Relaxed structures from a DFT study of a Ga dangling bond (backed by three N) near the interface of Si3N4 on the polar faces of GaN

They can include metastable forms and reference structures, such as a clean host or a free molecule. Learned potentials proposed many of the starting structures, and made any amorphous part.

A periodic cell (Ga75H20N146Si50, charge +1), relaxed in r2SCAN:
291
Lattice="11.4786 0 0 -0.4415 11.4701 0 -0.2932 -0.2245 23.9293" pbc="T T T"
H 7.227 10.303 0.022
N 10.159 1.232 0.442
N 0.031 6.629 0.544
N 9.183 4.405 0.686
N 1.685 0.432 0.845
N 6.99 1.966 0.803
N 3.838 2.713 0.843
N 0.761 3.566 0.839
N 6.13 4.981 0.767
N 2.166 8.857 0.831
N 10.537 9.635 0.78
N 4.301 11.092 0.784
N 3.055 5.774 0.868
N 8.302 7.354 0.924
N 5.262 8.078 0.893
N 7.413 10.404 1.01
Ga 8.737 2.499 1.246
Ga 10.132 7.839 1.341
Ga 9.228 10.971 1.306
Ga 6.526 0.273 1.448
Ga 0.4 1.678 1.356
Ga 5.689 3.172 1.408
Ga 10.949 4.875 1.417
Ga 4.75 6.261 1.411
Ga 1.782 7.028 1.361
Ga 0.839 10.182 1.382
Ga 3.371 0.901 1.455
Ga 2.581 4.084 1.465
Ga 7.844 5.56 1.458
Ga 3.915 9.338 1.49
Ga 6.997 8.613 1.554
N 0.352 1.739 3.339
N 8.793 2.503 3.268
N 10.964 4.83 3.339
N 1.689 7.086 3.349
N 10.102 7.843 3.307
N 9.216 10.935 3.291
N 6.529 0.194 3.405
N 3.471 0.945 3.41
N 5.649 3.258 3.372
N 2.568 3.998 3.411
N 7.872 5.547 3.38
N 4.812 6.314 3.384
N 3.907 9.362 3.413
N 0.811 10.121 3.361
N 7 8.609 3.46
Ga 1.678 0.447 3.981
Ga 10.085 1.233 3.981
Ga 7.011 1.995 3.95
Ga 3.897 2.731 4.026
Ga 0.798 3.508 3.99
Ga 9.208 4.265 3.976
Ga 6.099 5.028 4.014
Ga 3.022 5.804 3.975
Ga -0.056 6.6 4.009
Ga 8.348 7.332 4.01
Ga 2.118 8.857 4.011
Ga 10.524 9.643 3.964
Ga 7.454 10.423 3.997
Ga 5.228 8.079 4.05
Ga 4.34 11.154 4.053
N 7.004 1.984 5.929
N 9.211 4.271 5.932
N 3.018 5.8 5.946
N 10.52 9.64 5.928
N 1.683 0.452 5.967
N 10.084 1.217 5.95
N 3.897 2.736 5.988
N 0.804 3.508 5.951
N 6.111 5.028 5.96
N -0.071 6.578 5.96
N 8.338 7.339 5.955
N 5.225 8.088 5.989
N 2.126 8.866 5.963
N 7.451 10.407 5.954
N 4.338 11.154 6.008
Ga 6.564 0.205 6.582
Ga 3.442 0.958 6.615
Ga 0.367 1.731 6.602
Ga 8.759 2.49 6.577
Ga 5.674 3.241 6.58
Ga 2.569 4.022 6.588
Ga 10.973 4.786 6.583
Ga 7.88 5.548 6.557
Ga 4.78 6.293 6.593
Ga 1.707 7.078 6.585
Ga 10.097 7.871 6.592
Ga 7.001 8.619 6.57
Ga 3.889 9.357 6.595
Ga 0.799 10.136 6.596
Ga 9.211 10.905 6.601
N 8.752 2.494 8.535
N 5.667 3.233 8.543
N 10.988 4.784 8.54
N 7.874 5.559 8.499
N 4.784 6.277 8.546
N 1.713 7.08 8.531
N 10.102 7.894 8.546
N 6.992 8.622 8.52
N 3.887 9.337 8.542
N 6.555 0.191 8.553
N 3.441 0.954 8.613
N 0.37 1.73 8.582
N 2.57 4.015 8.56
N 0.803 10.124 8.573
N 9.21 10.901 8.569
Ga 9.201 4.297 9.123
Ga -0.059 6.594 9.132
Ga 8.329 7.346 9.115
Ga 5.235 8.067 9.133
Ga 4.348 11.105 9.123
Ga 1.65 0.421 9.21
Ga 10.071 1.222 9.187
Ga 6.994 1.976 9.181
Ga 3.902 2.771 9.176
Ga 0.823 3.511 9.236
Ga 6.129 5.015 9.156
Ga 3.009 5.799 9.196
Ga 2.127 8.847 9.212
Ga 7.443 10.388 9.187
Ga 10.533 9.663 9.276
N 9.194 4.336 11.049
N 8.338 7.369 11.032
N 10.056 1.235 11.131
N 6.134 4.971 11.114
N 3.004 5.788 11.145
N -0.061 6.628 11.053
N 5.243 8.036 11.072
N 4.302 11.06 11.103
N 1.668 0.398 11.233
N 6.992 1.96 11.152
N 3.897 2.74 11.202
N 0.825 3.518 11.24
N 2.142 8.825 11.172
N 7.417 10.394 11.165
N 10.548 9.732 11.314
Ga 3.45 0.921 11.426
Ga 6.489 0.171 11.735
Ga 8.776 2.564 11.696
Ga 10.954 4.866 11.652
Ga 7.869 5.618 11.719
Ga 4.795 6.243 11.708
Ga 10.085 7.885 11.729
Ga 6.996 8.579 11.7
Ga 5.685 3.211 11.792
Ga 1.67 7.04 11.814
Ga 3.923 9.246 11.755
Ga 0.328 1.715 11.852
Ga 2.582 4.058 11.943
Ga 9.124 10.991 11.865
Ga 0.913 10.069 12.019
H 0.225 1.49 13.386
N 8.953 2.943 13.548
N 6.08 0.093 13.57
N 10.796 5.197 13.583
N 8.082 5.77 13.634
N 5.016 6.104 13.602
N 9.998 7.815 13.626
N 6.987 8.283 13.59
N 1.403 7.125 13.735
N 4.065 8.68 13.74
N 2.964 4.268 13.801
N 9.024 -0.015 13.926
N 5.596 3.137 13.895
N 1.582 9.817 13.948
H -0.011 4.532 14.003
H 6.571 3.413 14.08
Si 9.155 4.569 14.084
H 4.26 9.615 14.132
Si 8.403 7.417 14.151
Si 5.503 7.61 14.198
Si -0.217 6.833 14.267
Si 4.562 4.661 14.371
H 0.464 2.656 14.457
Si 2.388 8.327 14.483
H 9.317 10.947 14.477
Si 6.96 11.173 14.62
Si 5.71 1.394 14.686
Si 8.882 1.706 14.712
N 0.565 3.404 15.146
Si 0.908 10.593 15.25
N 7.325 1.373 15.335
Si 2.184 3.91 15.274
N 1.552 0.8 15.494
N 9.212 4.317 15.749
N 10.685 10.648 15.668
N 3.385 2.74 15.844
N 4.687 0.489 15.916
N 10.134 1.834 15.9
N 5.698 7.647 15.906
N 8.472 7.859 15.854
N 6.585 10.17 15.919
N -0.385 6.786 16.013
N 4.713 4.841 16.096
Si 10.63 3.461 16.176
N 2.811 8.036 16.166
Si -0.075 0.802 16.284
Si 3.037 1.183 16.29
H 9.045 5.102 16.365
N 1.958 5.26 16.394
Si 7.043 8.585 16.445
Si 9.808 7.58 16.9
Si 4.38 7.925 16.903
N 1.295 10.018 16.888
Si 5.281 10.862 16.933
Si 4.546 3.351 16.994
H 6.47 2.108 17.114
Si 3.446 5.4 17.21
Si 0.505 5.753 17.156
Si -0.359 10.191 17.293
N 4.248 9.579 17.522
N 11.086 4.208 17.614
Si 2.513 9.161 17.608
N 5.707 2.381 17.738
H 6.817 6.04 17.837
N 2.594 1.355 17.928
N 10.304 8.913 17.936
N -0.13 0.31 18
N 9.402 6.428 18.087
N 4.066 6.702 18.106
N 6.854 0.121 18.177
N 3.491 4.003 18.198
N 7.087 8.77 18.153
H 2.055 0.61 18.344
N 0.61 6.749 18.588
H 8.74 2.136 18.675
Si 7.931 5.985 18.797
Si 2.676 2.73 18.944
Si 7.377 10.361 18.887
N 9.656 2.202 19.11
Si 10.068 3.883 19.054
Si 5.911 1.274 19.167
N 8.361 4.42 19.339
N 2.112 8.848 19.337
Si 10.372 0.682 19.418
Si 10.572 6.509 19.375
N 8.986 10.671 19.497
Si 10.115 9.293 19.643
Si 6.508 8.123 19.723
Si 4.283 6.274 19.834
Si 1.609 7.266 19.946
N 4.98 -0.074 19.955
N 1.307 3.025 19.971
N 3.832 2.29 20.111
N 10.936 4.974 20.076
N 5.432 4.896 20.168
N 7.503 6.857 20.247
N 2.57 5.858 20.274
N 9.902 7.768 20.316
N 4.9 7.922 20.276
N 6.647 9.752 20.321
N 6.411 2.467 20.382
Si 7.122 4.034 20.443
N 2.146 0.318 20.507
Si 1.131 4.651 20.619
N -0.024 9.887 20.596
Si 1.721 10.062 20.586
Si 3.78 0.734 20.8
Si 4.903 3.363 20.762
Si 4.785 9.73 20.811
N 10.992 0.933 21.135
Si 1.133 1.594 21.059
H -0.386 10.698 21.115
Si 8.699 7.37 21.473
H 0.166 8.23 21.522
N 0.707 7.366 21.563
N 3.14 9.874 21.68
Si 7.265 10.092 21.922
N 8.366 0.284 22.143
N 7.365 4.304 22.179
N 0.778 4.827 22.326
N 8.211 8.744 22.323
N 4.516 3.635 22.417
N 9.55 6.024 22.363
N 5.533 10.144 22.409
H 7.562 0.828 22.48
N 4.08 0.937 22.476
Si 9.805 1.258 22.498
N 1.677 2.297 22.542
N 10.122 3.033 22.52
H 5.492 6.12 22.567
Si -0.16 6.236 22.651
Si 8.971 4.395 22.839
Si 5.786 4.723 22.946
Si 0.382 3.35 23.045
Si 4.053 10.825 22.963
Si 3.429 2.403 23.051
H 1.931 8.631 23.738
H 10.174 9.393 23.688
H 7.953 7.283 23.843
H 5.006 7.908 23.802

A periodic cell (Ga75H20N146Si50, net moment 1 μB), relaxed in r2SCAN:
291
Lattice="11.4786 0 0 -0.4415 11.4701 0 -0.2932 -0.2245 23.9293" pbc="T T T"
H 7.241 10.3 0.021
N 10.16 1.231 0.442
N 0.033 6.629 0.543
N 9.183 4.404 0.685
N 1.685 0.432 0.837
N 6.992 1.965 0.795
N 3.839 2.714 0.839
N 0.762 3.566 0.836
N 6.132 4.98 0.764
N 2.167 8.856 0.829
N 10.538 9.635 0.78
N 4.302 11.091 0.78
N 3.057 5.776 0.861
N 8.303 7.355 0.925
N 5.264 8.078 0.891
N 7.416 10.403 1.009
Ga 8.737 2.498 1.25
Ga 10.134 7.839 1.346
Ga 9.232 10.972 1.314
Ga 6.529 0.273 1.446
Ga 0.403 1.678 1.357
Ga 5.692 3.171 1.408
Ga 10.95 4.874 1.419
Ga 4.751 6.261 1.413
Ga 1.784 7.028 1.364
Ga 0.841 10.182 1.383
Ga 3.371 0.901 1.454
Ga 2.583 4.086 1.464
Ga 7.845 5.56 1.46
Ga 3.916 9.338 1.49
Ga 6.998 8.614 1.557
N 0.355 1.74 3.335
N 8.795 2.503 3.268
N 10.966 4.831 3.338
N 1.692 7.088 3.349
N 10.105 7.845 3.308
N 9.219 10.936 3.294
N 6.532 0.196 3.399
N 3.472 0.947 3.403
N 5.653 3.259 3.367
N 2.569 4.001 3.406
N 7.874 5.548 3.379
N 4.814 6.315 3.383
N 3.909 9.362 3.409
N 0.813 10.122 3.357
N 7.001 8.611 3.461
Ga 1.68 0.449 3.986
Ga 10.09 1.235 3.989
Ga 7.011 1.995 3.959
Ga 3.9 2.733 4.027
Ga 0.802 3.508 3.996
Ga 9.21 4.266 3.981
Ga 6.1 5.028 4.02
Ga 3.023 5.805 3.983
Ga -0.053 6.601 4.014
Ga 8.35 7.334 4.015
Ga 2.12 8.86 4.018
Ga 10.529 9.645 3.972
Ga 7.455 10.426 4.004
Ga 5.228 8.082 4.056
Ga 4.343 11.156 4.054
N 7.005 1.986 5.929
N 9.213 4.273 5.932
N 3.02 5.802 5.947
N 10.526 9.645 5.932
N 1.685 0.455 5.958
N 10.09 1.221 5.953
N 3.9 2.74 5.977
N 0.808 3.509 5.951
N 6.113 5.03 5.961
N -0.068 6.58 5.961
N 8.341 7.342 5.956
N 5.225 8.092 5.989
N 2.128 8.872 5.966
N 7.452 10.412 5.956
N 4.341 11.157 5.997
Ga 6.558 0.207 6.597
Ga 3.444 0.963 6.62
Ga 0.377 1.73 6.62
Ga 8.761 2.49 6.585
Ga 5.671 3.241 6.593
Ga 2.575 4.02 6.601
Ga 10.978 4.786 6.59
Ga 7.882 5.55 6.563
Ga 4.782 6.297 6.599
Ga 1.711 7.082 6.592
Ga 10.101 7.875 6.599
Ga 7.002 8.623 6.575
Ga 3.892 9.368 6.609
Ga 0.806 10.147 6.616
Ga 9.214 10.909 6.608
N 8.757 2.495 8.537
N 5.663 3.233 8.545
N 10.991 4.787 8.542
N 7.877 5.562 8.5
N 4.787 6.285 8.546
N 1.716 7.084 8.534
N 10.107 7.901 8.548
N 6.995 8.625 8.519
N 3.89 9.352 8.548
N 6.546 0.193 8.558
N 3.443 0.962 8.575
N 0.386 1.727 8.591
N 2.576 4.013 8.56
N 0.814 10.143 8.586
N 9.212 10.906 8.568
Ga 9.203 4.298 9.127
Ga -0.056 6.598 9.137
Ga 8.332 7.351 9.12
Ga 5.232 8.079 9.139
Ga 10.085 1.225 9.193
Ga 6.991 1.977 9.188
Ga 3.894 2.743 9.222
Ga 0.831 3.51 9.242
Ga 6.126 5.013 9.159
Ga 3.012 5.795 9.2
Ga 2.132 8.855 9.22
Ga 7.44 10.396 9.188
Ga 4.316 11.137 9.174
Ga 1.702 0.438 9.276
Ga 10.544 9.677 9.281
N 8.343 7.374 11.035
N 10.06 1.241 11.133
N 9.196 4.339 11.051
N 6.14 4.979 11.11
N 3.004 5.797 11.145
N -0.061 6.632 11.057
N 5.245 8.04 11.075
N 4.282 11.081 11.109
N 6.992 1.96 11.156
N 3.894 2.753 11.184
N 0.826 3.524 11.24
N 2.144 8.828 11.177
N 7.426 10.394 11.158
N 1.701 0.419 11.251
N 10.551 9.736 11.313
Ga 6.471 0.157 11.715
Ga 8.773 2.562 11.696
Ga 10.96 4.864 11.651
Ga 7.869 5.62 11.715
Ga 4.796 6.247 11.704
Ga 10.09 7.893 11.73
Ga 6.997 8.585 11.7
Ga 3.93 9.276 11.747
Ga 5.666 3.211 11.779
Ga 1.674 7.047 11.815
Ga 3.478 0.947 11.9
Ga 0.349 1.706 11.851
Ga 2.602 4.047 11.928
Ga 9.127 10.996 11.86
Ga 0.927 10.101 12.005
H 0.197 1.516 13.389
N 8.949 2.947 13.549
N 6.101 0.019 13.553
N 10.794 5.198 13.584
N 8.082 5.773 13.633
N 5.016 6.104 13.601
N 9.998 7.817 13.628
N 6.986 8.284 13.592
N 1.404 7.119 13.739
N 4.06 8.68 13.742
N 2.957 4.279 13.8
N 9.03 -0.012 13.931
N 5.591 3.141 13.876
H -0.013 4.533 14.001
N 1.565 9.805 13.957
H 6.564 3.403 14.085
Si 9.152 4.57 14.08
Si 8.402 7.418 14.148
H 4.258 9.619 14.122
Si 5.498 7.612 14.193
Si -0.217 6.834 14.264
H 0.454 2.657 14.449
Si 4.561 4.654 14.359
Si 2.384 8.329 14.48
H 9.328 10.957 14.478
Si 5.645 1.349 14.604
Si 6.965 11.166 14.616
Si 8.854 1.707 14.707
N 0.557 3.397 15.149
N 7.282 1.368 15.294
Si 2.179 3.905 15.265
Si 0.899 10.591 15.25
N 1.53 0.799 15.501
N 9.208 4.323 15.748
N 10.674 10.641 15.677
N 3.373 2.736 15.844
N 4.668 0.465 15.901
N 10.109 1.832 15.907
N 5.696 7.645 15.905
N 8.471 7.855 15.856
N 6.592 10.168 15.926
N -0.385 6.785 16.014
N 4.712 4.832 16.09
Si 10.62 3.457 16.172
N 2.806 8.035 16.169
Si -0.093 0.8 16.281
Si 3.028 1.174 16.274
H 9.048 5.112 16.359
N 1.955 5.252 16.397
Si 7.041 8.582 16.442
Si 9.807 7.58 16.897
Si 4.378 7.923 16.9
N 1.291 10.022 16.894
Si 5.275 10.86 16.918
Si 4.541 3.34 16.982
H 6.436 2.068 17.076
Si 3.449 5.391 17.204
Si 0.503 5.749 17.153
Si -0.361 10.192 17.297
N 4.249 9.574 17.527
N 11.078 4.205 17.613
Si 2.513 9.161 17.602
N 5.7 2.362 17.723
H 6.813 6.04 17.838
N 2.598 1.347 17.923
N 10.304 8.911 17.94
N -0.138 0.311 18.003
N 9.399 6.429 18.089
N 4.066 6.694 18.103
N 6.856 0.116 18.173
N 3.497 3.997 18.197
N 7.088 8.762 18.154
H 2.054 0.604 18.335
N 0.608 6.743 18.589
H 8.746 2.132 18.652
Si 7.929 5.984 18.795
Si 2.674 2.724 18.934
Si 7.375 10.356 18.882
N 9.647 2.199 19.118
Si 10.065 3.88 19.051
Si 5.915 1.27 19.154
N 8.357 4.419 19.336
N 2.111 8.844 19.337
Si 10.367 0.679 19.418
Si 10.569 6.506 19.373
N 8.982 10.667 19.503
Si 10.113 9.29 19.644
Si 6.506 8.12 19.721
Si 4.28 6.271 19.826
Si 1.608 7.263 19.943
N 4.98 -0.072 19.952
N 1.301 3.021 19.964
N 3.817 2.294 20.119
N 10.931 4.971 20.076
N 5.431 4.896 20.167
N 7.502 6.855 20.248
N 2.568 5.854 20.273
N 9.902 7.765 20.319
N 4.898 7.918 20.274
N 6.643 9.749 20.319
N 6.403 2.467 20.372
Si 7.118 4.031 20.438
N 2.145 0.314 20.508
Si 1.127 4.647 20.613
N -0.025 9.884 20.598
Si 1.721 10.059 20.584
Si 3.778 0.735 20.797
Si 4.898 3.362 20.756
Si 4.783 9.731 20.806
N 10.991 0.931 21.135
Si 1.132 1.593 21.054
H -0.385 10.697 21.115
Si 8.697 7.367 21.472
H 0.167 8.228 21.523
N 0.707 7.364 21.564
N 3.14 9.872 21.678
Si 7.263 10.091 21.919
N 8.365 0.282 22.146
N 7.365 4.298 22.176
N 0.776 4.825 22.322
N 8.208 8.742 22.322
N 4.517 3.633 22.414
N 9.549 6.022 22.363
N 5.532 10.143 22.406
H 7.565 0.821 22.5
N 4.079 0.936 22.473
Si 9.805 1.256 22.5
N 1.677 2.297 22.538
N 10.122 3.031 22.52
H 5.497 6.117 22.565
Si -0.16 6.234 22.65
Si 8.97 4.393 22.838
Si 5.788 4.72 22.944
Si 3.429 2.402 23.047
Si 0.382 3.348 23.043
Si 4.052 10.824 22.96
H 1.931 8.629 23.736
H 10.173 9.394 23.688
H 7.956 7.283 23.844
H 5.009 7.907 23.801

A periodic cell (Ga75H20N146Si50, charge -1), relaxed in r2SCAN:
291
Lattice="11.4786 0 0 -0.4415 11.4701 0 -0.2932 -0.2245 23.9293" pbc="T T T"
H 7.268 10.303 0.018
N 10.163 1.232 0.447
N 0.033 6.63 0.545
N 9.183 4.403 0.682
N 1.689 0.434 0.841
N 6.997 1.965 0.795
N 3.842 2.716 0.833
N 0.764 3.568 0.837
N 6.137 4.98 0.755
N 2.17 8.857 0.831
N 10.543 9.637 0.784
N 4.306 11.09 0.778
N 3.061 5.778 0.862
N 8.308 7.358 0.926
N 5.269 8.08 0.891
N 7.424 10.405 1.01
Ga 8.742 2.499 1.253
Ga 9.238 10.975 1.322
Ga 6.532 0.273 1.444
Ga 0.407 1.681 1.361
Ga 5.695 3.172 1.405
Ga 10.951 4.875 1.418
Ga 4.758 6.261 1.409
Ga 1.786 7.03 1.365
Ga 10.138 7.842 1.35
Ga 0.846 10.185 1.389
Ga 3.378 0.903 1.452
Ga 2.587 4.086 1.463
Ga 7.849 5.562 1.457
Ga 3.921 9.339 1.493
Ga 7.003 8.617 1.558
N 0.363 1.744 3.338
N 8.803 2.506 3.27
N 10.973 4.835 3.339
N 10.112 7.851 3.311
N 9.227 10.941 3.3
N 6.539 0.199 3.398
N 3.48 0.95 3.403
N 5.66 3.262 3.365
N 2.576 4.004 3.405
N 7.88 5.552 3.377
N 4.821 6.319 3.38
N 1.699 7.093 3.351
N 3.915 9.366 3.411
N 0.821 10.126 3.362
N 7.008 8.616 3.461
Ga 1.689 0.454 3.995
Ga 10.099 1.24 3.998
Ga 7.018 1.998 3.963
Ga 3.908 2.736 4.032
Ga 0.81 3.511 4.003
Ga 9.216 4.27 3.985
Ga 6.108 5.031 4.021
Ga 3.031 5.808 3.986
Ga -0.046 6.605 4.019
Ga 8.357 7.338 4.019
Ga 2.128 8.865 4.027
Ga 10.538 9.651 3.983
Ga 7.462 10.431 4.011
Ga 5.235 8.085 4.06
Ga 4.351 11.161 4.059
N 7.016 1.991 5.931
N 9.223 4.278 5.932
N 3.03 5.807 5.948
N 10.539 9.653 5.939
N 1.698 0.461 5.964
N 10.104 1.228 5.959
N 3.911 2.745 5.979
N 0.819 3.513 5.956
N 6.123 5.035 5.96
N -0.058 6.587 5.962
N 8.351 7.349 5.956
N 5.234 8.1 5.991
N 2.137 8.882 5.973
N 7.462 10.42 5.959
N 4.352 11.164 5.999
Ga 6.568 0.214 6.612
Ga 3.456 0.969 6.635
Ga 0.391 1.733 6.639
Ga 8.772 2.496 6.594
Ga 5.682 3.245 6.604
Ga 2.587 4.024 6.611
Ga 10.989 4.792 6.597
Ga 7.892 5.557 6.568
Ga 4.793 6.303 6.605
Ga 1.721 7.09 6.599
Ga 10.111 7.884 6.609
Ga 7.012 8.631 6.584
Ga 3.903 9.378 6.622
Ga 0.817 10.159 6.638
Ga 9.223 10.916 6.62
N 8.773 2.502 8.539
N 5.677 3.238 8.549
N 11.004 4.796 8.543
N 7.89 5.571 8.499
N 4.8 6.293 8.545
N 1.728 7.095 8.536
N 7.006 8.635 8.522
N 6.558 0.202 8.566
N 3.46 0.969 8.583
N 0.406 1.728 8.608
N 2.591 4.019 8.565
N 10.119 7.915 8.553
N 3.902 9.365 8.556
N 0.828 10.161 8.607
N 9.223 10.915 8.573
Ga 9.215 4.306 9.136
Ga -0.045 6.609 9.143
Ga 8.344 7.36 9.129
Ga 5.244 8.088 9.148
Ga 10.099 1.231 9.213
Ga 7.008 1.986 9.209
Ga 3.911 2.746 9.249
Ga 6.139 5.018 9.168
Ga 3.025 5.803 9.204
Ga 2.144 8.866 9.234
Ga 7.453 10.407 9.207
Ga 4.331 11.15 9.206
Ga 1.734 0.452 9.323
Ga 0.844 3.518 9.253
Ga 10.553 9.694 9.305
N 8.355 7.385 11.037
N 10.082 1.245 11.14
N 9.21 4.35 11.052
N 6.156 4.988 11.107
N 3.015 5.807 11.142
N -0.049 6.647 11.056
N 5.255 8.048 11.076
N 4.296 11.097 11.132
N 7.02 1.969 11.164
N 3.911 2.751 11.191
N 0.837 3.535 11.242
N 2.155 8.839 11.186
N 7.438 10.402 11.165
N 1.755 0.442 11.307
N 10.559 9.759 11.326
Ga 6.496 0.166 11.744
Ga 8.8 2.571 11.723
Ga 10.97 4.878 11.658
Ga 7.88 5.628 11.727
Ga 4.811 6.25 11.707
Ga 10.1 7.912 11.735
Ga 7.006 8.597 11.713
Ga 5.692 3.219 11.818
Ga 1.687 7.055 11.819
Ga 3.946 9.288 11.755
Ga 0.363 1.717 11.869
Ga 2.619 4.051 11.922
Ga 9.119 11.022 11.933
Ga 3.522 0.972 12.015
Ga 0.936 10.113 12.02
H 0.232 1.527 13.404
N 6.082 0.075 13.574
N 9.052 2.959 13.552
N 10.812 5.229 13.578
N 8.103 5.776 13.637
N 5.017 6.093 13.599
N 10.003 7.836 13.631
N 6.981 8.249 13.583
N 1.411 7.131 13.738
N 4.063 8.676 13.743
N 5.487 3.084 13.821
N 2.967 4.283 13.786
N 8.997 0.022 13.9
H 0.007 4.563 13.997
N 1.559 9.813 13.968
Si 9.178 4.577 14.083
Si 8.405 7.422 14.145
H 4.284 9.6 14.146
Si 4.813 1.088 14.167
H 6.427 3.018 14.233
Si 5.501 7.595 14.19
Si 4.594 4.612 14.325
Si -0.211 6.852 14.261
H 0.462 2.678 14.444
Si 2.39 8.338 14.481
H 9.229 10.945 14.47
Si 7.337 -0.051 14.717
Si 8.905 1.746 14.755
N 0.574 3.443 15.114
Si 2.191 3.917 15.244
Si 0.868 10.578 15.261
N 1.474 0.789 15.512
N 7.444 1.453 15.463
N 9.26 4.349 15.748
N 10.648 10.617 15.705
N 4.471 0.325 15.825
N 3.332 2.69 15.823
N 8.465 7.886 15.849
N 10.184 1.869 15.933
N 5.692 7.642 15.902
N 6.506 10.196 15.866
N -0.376 6.807 16.017
N 4.723 4.778 16.066
Si 10.669 3.482 16.167
N 2.803 8.038 16.169
Si -0.111 0.779 16.305
Si 2.943 1.146 16.305
H 9.074 5.123 16.369
N 1.978 5.259 16.393
Si 7.021 8.633 16.399
H 6.378 1.956 16.944
Si 4.535 3.276 16.931
Si 9.796 7.589 16.891
Si 4.375 7.913 16.9
N 1.282 10.015 16.905
Si 5.207 10.844 16.866
Si 0.524 5.766 17.148
Si 3.482 5.356 17.187
Si -0.368 10.175 17.315
N 5.657 2.248 17.643
N -0.368 4.221 17.619
Si 2.507 9.153 17.602
N 4.24 9.55 17.556
H 6.809 6.033 17.824
N -0.143 0.286 18.029
N 2.548 1.341 17.951
N 10.297 8.898 17.959
N 9.396 6.429 18.078
N 4.079 6.667 18.089
N 7.083 8.764 18.128
N 6.829 0.076 18.152
N 3.514 3.958 18.171
H 1.987 0.614 18.367
H 8.825 2.122 18.508
N 0.609 6.746 18.594
Si 7.925 5.982 18.78
Si 2.659 2.728 18.937
Si 7.359 10.347 18.862
Si 10.074 3.881 19.039
Si 5.919 1.243 19.101
N 9.649 2.197 19.106
N 8.36 4.418 19.323
N 2.103 8.84 19.345
Si 10.354 0.673 19.422
Si 10.563 6.508 19.362
N 8.964 10.662 19.513
Si 6.496 8.117 19.692
Si 10.1 9.288 19.654
Si 4.278 6.266 19.814
N 4.966 -0.07 19.947
Si 1.605 7.26 19.946
N 1.279 3.024 19.964
N 3.773 2.304 20.147
N 10.92 4.976 20.078
N 5.427 4.893 20.16
N 7.494 6.856 20.232
N 6.383 2.464 20.317
N 2.565 5.848 20.27
N 9.898 7.757 20.323
N 4.891 7.913 20.261
N 6.632 9.741 20.307
Si 7.117 4.016 20.412
N 2.135 0.307 20.523
Si 1.116 4.648 20.61
N -0.036 9.877 20.614
Si 1.712 10.053 20.59
Si 4.891 3.357 20.737
Si 3.771 0.737 20.794
Si 4.776 9.73 20.791
N 10.98 0.932 21.138
Si 1.125 1.593 21.054
H -0.392 10.695 21.125
Si 8.685 7.36 21.463
H 0.166 8.226 21.527
N 0.705 7.361 21.571
N 3.135 9.863 21.681
Si 7.255 10.082 21.905
N 8.361 0.273 22.156
N 7.367 4.275 22.158
N 0.769 4.825 22.323
N 8.198 8.734 22.318
N 4.529 3.624 22.406
N 9.539 6.019 22.366
N 5.529 10.138 22.399
H 7.565 0.804 22.529
N 4.078 0.929 22.473
Si 9.802 1.251 22.499
N 1.674 2.297 22.538
N 10.122 3.027 22.523
H 5.512 6.111 22.555
Si -0.168 6.233 22.648
Si 8.968 4.386 22.831
Si 5.796 4.71 22.931
Si 3.432 2.4 23.038
Si 0.381 3.348 23.044
Si 4.051 10.817 22.954
H 1.934 8.633 23.738
H 10.18 9.398 23.692
H 7.963 7.29 23.844
H 5.015 7.915 23.801
